Relaxed point defects in KW19N30 (P-6)

Each is one defect in a periodic cell, named by the atoms that it adds and removes. Nearby atoms may have rearranged, and its site needn't be the most stable one. Unless it was free, the lattice is the bulk crystal's, which may come from another functional.

One interstitial H atom (HK3N90W57), relaxed in r2SCAN with the lattice free:
151
Lattice="-7.5073 -4.3343 -0.0093 7.5075 -4.3346 0.0072 0.0294 0.0066 26.9602" pbc="T T T"
N 0.829 -7.258 2.28
N -1.684 -5.74 2.282
N 3.312 -5.744 2.261
N -4.124 -4.335 2.269
N 0.893 -4.342 2.287
N 5.891 -4.342 2.288
N -1.684 -2.923 2.278
N 3.317 -2.928 2.274
N 0.82 -1.411 2.279
W -0.85 -7.164 3.398
W -3.355 -5.826 3.408
W 1.651 -5.828 3.439
W -5.768 -4.322 3.404
W -0.759 -4.324 3.397
W 4.243 -4.323 3.402
W -3.357 -2.826 3.403
W 1.649 -2.826 3.408
W -0.851 -1.491 3.425
N 0.815 -7.264 4.732
N -1.689 -5.714 4.721
N 3.321 -5.711 4.723
N -4.092 -4.325 4.716
N 0.909 -4.32 4.732
N 5.911 -4.322 4.733
N -1.687 -2.933 4.724
N 3.321 -2.931 4.726
N 0.814 -1.379 4.729
W 0.006 -8.657 5.871
W -2.489 -4.325 5.867
W 2.514 -4.318 5.877
N -0.791 -7.268 7.207
N -3.292 -5.711 7.205
N 1.713 -5.711 7.209
N -5.894 -4.322 7.202
N -0.888 -4.323 7.207
N 4.117 -4.322 7.213
N -3.292 -2.935 7.204
N 1.713 -2.933 7.21
N -0.791 -1.376 7.209
W 0.871 -7.166 8.463
W -1.632 -5.813 8.461
W 3.373 -5.813 8.466
W -4.214 -4.322 8.457
W 0.792 -4.322 8.463
W 5.796 -4.323 8.469
W -1.632 -2.832 8.461
W 3.373 -2.832 8.467
W 0.87 -1.478 8.464
N -0.8 -7.255 9.734
N -3.303 -5.724 9.732
N 1.702 -5.725 9.736
N -5.88 -4.322 9.729
N -0.875 -4.323 9.734
N 4.13 -4.323 9.74
N -3.303 -2.921 9.732
N 1.702 -2.921 9.737
N -0.801 -1.39 9.735
W 0.007 -8.658 10.934
W -2.495 -4.323 10.932
W 2.51 -4.323 10.938
N 0.81 -7.266 12.204
N -1.693 -5.715 12.202
N 3.312 -5.716 12.207
N -4.104 -4.323 12.2
N 0.901 -4.323 12.204
N 5.906 -4.323 12.21
N -1.693 -2.931 12.202
N 3.312 -2.931 12.207
N 0.81 -1.381 12.205
W -0.856 -7.168 13.466
W -3.358 -5.814 13.464
W 1.646 -5.814 13.469
W -5.782 -4.323 13.461
W -0.777 -4.324 13.467
W 4.228 -4.324 13.472
W -3.358 -2.833 13.465
W 1.646 -2.833 13.47
W -0.856 -1.479 13.467
N 0.807 -7.266 14.732
N -1.695 -5.717 14.731
N 3.31 -5.717 14.735
N -4.107 -4.324 14.728
N 0.898 -4.324 14.733
N 5.903 -4.324 14.738
N -1.695 -2.931 14.731
N 3.31 -2.931 14.736
N 0.807 -1.382 14.733
W -2.501 -4.324 15.995
W 2.504 -4.324 16.001
W 7.509 -4.324 16.007
N -0.809 -7.256 17.198
N -3.31 -5.725 17.199
N 1.694 -5.726 17.201
N -5.887 -4.325 17.192
N -0.884 -4.325 17.202
N 4.122 -4.325 17.203
N -3.31 -2.924 17.2
N 1.694 -2.924 17.202
N -0.809 -1.394 17.198
W 0.86 -7.17 18.471
W -1.643 -5.814 18.473
W 3.362 -5.815 18.474
W -4.225 -4.327 18.471
W 0.78 -4.326 18.475
W 5.786 -4.325 18.477
W -1.642 -2.836 18.474
W 3.363 -2.834 18.477
W 0.86 -1.481 18.472
N -0.803 -7.273 19.724
N -3.304 -5.713 19.73
N 1.7 -5.715 19.727
N -5.911 -4.326 19.716
N -0.903 -4.328 19.733
N 4.104 -4.327 19.729
N -3.307 -2.936 19.73
N 1.7 -2.936 19.728
N -0.802 -1.377 19.722
W -2.521 -4.298 21.062
W 2.498 -4.325 21.056
W 7.497 -4.324 21.075
N 0.804 -7.252 22.188
N 3.305 -5.719 22.213
N -4.121 -4.31 22.211
N 0.879 -4.32 22.188
N 5.873 -4.323 22.197
N -1.715 -2.92 22.209
N 3.302 -2.926 22.199
N 0.803 -1.391 22.191
N -1.718 -5.697 22.281
W -0.857 -7.192 23.487
W -3.405 -5.828 23.51
W 1.627 -5.816 23.495
W -5.817 -4.319 23.508
W -0.764 -4.301 23.521
W 4.213 -4.316 23.525
W 1.632 -2.836 23.504
W -0.862 -1.466 23.503
W -3.383 -2.822 23.555
N 0.808 -7.228 24.649
N 0.807 -1.41 24.643
N 3.305 -5.753 24.673
N -1.708 -5.732 24.713
N -4.127 -4.344 24.658
N 0.857 -4.331 24.65
N 5.852 -4.32 24.653
N -1.7 -2.94 24.653
N 3.301 -2.906 24.667
H -1.732 -5.715 25.725
K 1.386 -5.781 26.955
K -2.219 -1.44 26.95
K 2.487 -1.446 26.952
